Relaxed structures from a DFT study of the reaction SbH3(g) → SbH2* + H* (dissociative adsorption) at two bonded surface atoms (bare Si and bare Si) on otherwise H-covered Si(110)

They can include metastable forms and reference structures, such as a clean host or a free molecule. Learned potentials proposed many of the starting structures, and made any amorphous part.

A slab (H25SbSi60), relaxed in r2SCAN+rVV10 with the first 24 atoms held:
86
Lattice="11.5311 0 0 0 10.8716 0 0 0 25" pbc="T T F"
H 0 0.499 6
H 3.844 0.499 6
H 7.687 0.499 6
H 1.922 3.578 6
H 5.766 3.578 6
H 9.609 3.578 6
H 0 5.934 6
H 3.844 5.934 6
H 7.687 5.934 6
H 1.922 9.014 6
H 5.766 9.014 6
H 9.609 9.014 6
Si 0 1.359 7.217
Si 3.844 1.359 7.217
Si 7.687 1.359 7.217
Si 1.922 2.718 7.217
Si 5.766 2.718 7.217
Si 9.609 2.718 7.217
Si 0 6.795 7.217
Si 3.844 6.795 7.217
Si 7.687 6.795 7.217
Si 1.922 8.154 7.217
Si 5.766 8.154 7.217
Si 9.609 8.154 7.217
Si 0 -0.001 9.13
Si 3.842 0.003 9.135
Si 1.923 4.073 9.131
Si 5.765 4.083 9.126
Si 9.612 4.079 9.13
Si 0.005 5.436 9.132
Si 3.84 5.436 9.129
Si 7.689 5.436 9.13
Si 1.922 9.515 9.129
Si 5.761 9.514 9.131
Si 9.61 9.513 9.129
Si 7.685 10.868 9.126
Si 0.006 1.358 11.049
Si 7.688 1.356 11.043
Si 1.929 2.716 11.05
Si 5.756 2.702 11.033
Si 9.612 2.712 11.043
Si 3.837 6.802 11.043
Si 7.682 6.798 11.047
Si 9.613 8.147 11.043
Si 3.84 1.34 11.073
Si 0.007 6.796 11.053
Si 1.924 8.171 11.059
Si 5.759 8.157 11.053
Si 5.747 4.099 12.946
Si 7.692 10.84 12.942
Si 0.01 0.009 12.976
Si 1.917 4.05 12.983
Si 9.61 4.074 12.959
Si 0.007 5.426 12.967
Si 3.816 5.439 12.957
Si 7.692 5.428 12.962
Si 1.949 9.542 12.979
Si 5.749 9.514 12.974
Si 9.63 9.509 12.957
Si 3.867 0.06 13.052
Si 5.596 2.44 14.6
Si 7.667 1.357 14.839
Si 0.012 1.387 14.882
Si 2.001 2.65 14.869
Si 9.595 2.706 14.865
Si 0.007 6.799 14.871
Si 3.834 6.813 14.865
Si 7.697 6.809 14.859
Si 5.768 8.141 14.886
Si 9.621 8.146 14.868
Si 1.916 8.16 14.879
Si 3.788 1.12 15.192
H 5.705 3.756 15.845
H 7.61 0.498 16.062
H 11.515 0.5 16.087
H 1.946 3.555 16.066
H 9.556 3.578 16.082
H 0.006 5.935 16.093
H 3.81 5.931 16.078
H 7.73 5.933 16.078
H 1.911 9.003 16.112
H 5.78 8.994 16.113
H 9.606 9.015 16.085
Sb 5.814 4.092 17.603
H 7.044 2.909 17.748
H 4.611 2.905 17.881

A slab (H25SbSi60), relaxed in r2SCAN+rVV10 with the first 24 atoms held:
86
Lattice="11.5311 0 0 0 10.8716 0 0 0 25" pbc="T T F"
H 0 0.499 6
H 3.844 0.499 6
H 7.687 0.499 6
H 1.922 3.578 6
H 5.766 3.578 6
H 9.609 3.578 6
H 0 5.934 6
H 3.844 5.934 6
H 7.687 5.934 6
H 1.922 9.014 6
H 5.766 9.014 6
H 9.609 9.014 6
Si 0 1.359 7.217
Si 3.844 1.359 7.217
Si 7.687 1.359 7.217
Si 1.922 2.718 7.217
Si 5.766 2.718 7.217
Si 9.609 2.718 7.217
Si 0 6.795 7.217
Si 3.844 6.795 7.217
Si 7.687 6.795 7.217
Si 1.922 8.154 7.217
Si 5.766 8.154 7.217
Si 9.609 8.154 7.217
Si 0 -0.001 9.13
Si 3.842 0.003 9.134
Si 1.923 4.073 9.131
Si 5.765 4.083 9.127
Si 9.612 4.079 9.129
Si 0.005 5.437 9.132
Si 3.84 5.436 9.129
Si 7.689 5.436 9.13
Si 1.923 9.515 9.129
Si 5.761 9.514 9.13
Si 9.61 9.513 9.13
Si 7.686 10.868 9.126
Si 0.005 1.357 11.049
Si 7.688 1.356 11.043
Si 1.927 2.716 11.05
Si 5.756 2.703 11.035
Si 9.612 2.712 11.042
Si 3.838 6.801 11.043
Si 7.682 6.798 11.048
Si 9.613 8.146 11.044
Si 3.839 1.341 11.072
Si 0.008 6.796 11.053
Si 1.925 8.171 11.058
Si 5.759 8.157 11.052
Si 5.747 4.099 12.949
Si 7.693 10.841 12.943
Si 0.008 0.006 12.975
Si 3.866 0.06 13.049
Si 1.918 4.05 12.985
Si 9.611 4.074 12.958
Si 0.008 5.427 12.967
Si 3.816 5.44 12.959
Si 7.691 5.427 12.963
Si 1.948 9.542 12.977
Si 5.748 9.517 12.971
Si 9.628 9.507 12.959
Si 5.598 2.437 14.601
Si 7.671 1.357 14.843
Si 0.015 1.383 14.881
Si 2.003 2.648 14.869
Si 9.6 2.704 14.862
Si 0.006 6.799 14.873
Si 3.831 6.815 14.866
Si 7.689 6.81 14.859
Si 5.763 8.146 14.882
Si 9.617 8.143 14.871
Si 1.914 8.162 14.878
Si 3.789 1.115 15.19
H 5.673 3.725 15.871
H 7.616 0.497 16.064
H 11.515 0.497 16.086
H 1.948 3.55 16.068
H 9.572 3.579 16.077
H 0.007 5.935 16.094
H 3.812 5.937 16.079
H 7.708 5.934 16.08
H 1.909 9.006 16.111
H 5.779 8.997 16.109
H 9.601 9.014 16.087
H 7.458 3.351 17.567
Sb 5.904 4.066 17.617
H 5.195 2.548 17.982

A slab (H25SbSi60), relaxed in r2SCAN+rVV10 with the first 24 atoms held:
86
Lattice="11.5311 0 0 0 10.8716 0 0 0 25" pbc="T T F"
H 0 0.499 6
H 3.844 0.499 6
H 7.687 0.499 6
H 1.922 3.578 6
H 5.766 3.578 6
H 9.609 3.578 6
H 0 5.934 6
H 3.844 5.934 6
H 7.687 5.934 6
H 1.922 9.014 6
H 5.766 9.014 6
H 9.609 9.014 6
Si 0 1.359 7.217
Si 3.844 1.359 7.217
Si 7.687 1.359 7.217
Si 1.922 2.718 7.217
Si 5.766 2.718 7.217
Si 9.609 2.718 7.217
Si 0 6.795 7.217
Si 3.844 6.795 7.217
Si 7.687 6.795 7.217
Si 1.922 8.154 7.217
Si 5.766 8.154 7.217
Si 9.609 8.154 7.217
Si 0 0 9.13
Si 3.842 0.004 9.137
Si 1.923 4.074 9.13
Si 5.765 4.082 9.128
Si 9.612 4.078 9.13
Si 0.005 5.436 9.131
Si 3.84 5.436 9.129
Si 7.689 5.435 9.131
Si 1.922 9.516 9.129
Si 5.761 9.514 9.13
Si 9.61 9.514 9.128
Si 7.685 10.868 9.125
Si 7.689 1.357 11.043
Si 1.928 2.716 11.047
Si 5.756 2.702 11.036
Si 9.613 2.713 11.045
Si 3.837 6.804 11.042
Si 7.683 6.8 11.046
Si 9.613 8.149 11.042
Si 3.838 1.339 11.077
Si 0.006 1.356 11.05
Si 0.006 6.796 11.051
Si 1.922 8.169 11.057
Si 5.76 8.158 11.052
Si 5.752 4.115 12.939
Si 7.694 10.841 12.941
Si 0.01 0.004 12.976
Si 1.916 4.054 12.977
Si 9.611 4.075 12.961
Si 0.006 5.429 12.966
Si 3.815 5.443 12.957
Si 7.697 5.438 12.965
Si 1.946 9.532 12.98
Si 5.748 9.518 12.971
Si 9.629 9.506 12.959
Si 3.858 0.051 13.056
Si 5.613 2.448 14.582
Si 7.678 1.357 14.837
Si 0.015 1.385 14.879
Si 1.997 2.657 14.862
Si 9.601 2.709 14.87
Si 0.006 6.796 14.875
Si 3.845 6.814 14.867
Si 7.695 6.807 14.87
Si 5.773 8.148 14.88
Si 9.619 8.144 14.872
Si 1.918 8.152 14.885
Si 3.793 1.136 15.177
H 5.732 3.688 15.864
H 7.605 0.501 16.061
H 11.524 0.503 16.087
H 1.93 3.567 16.053
H 9.563 3.578 16.088
H 0.002 5.927 16.092
H 3.846 5.93 16.082
H 7.705 5.929 16.081
H 1.914 9.003 16.113
H 5.778 9.001 16.107
H 9.611 9.019 16.086
Sb 5.159 3.571 17.576
H 6.354 2.378 17.863
H 6.297 4.805 17.974
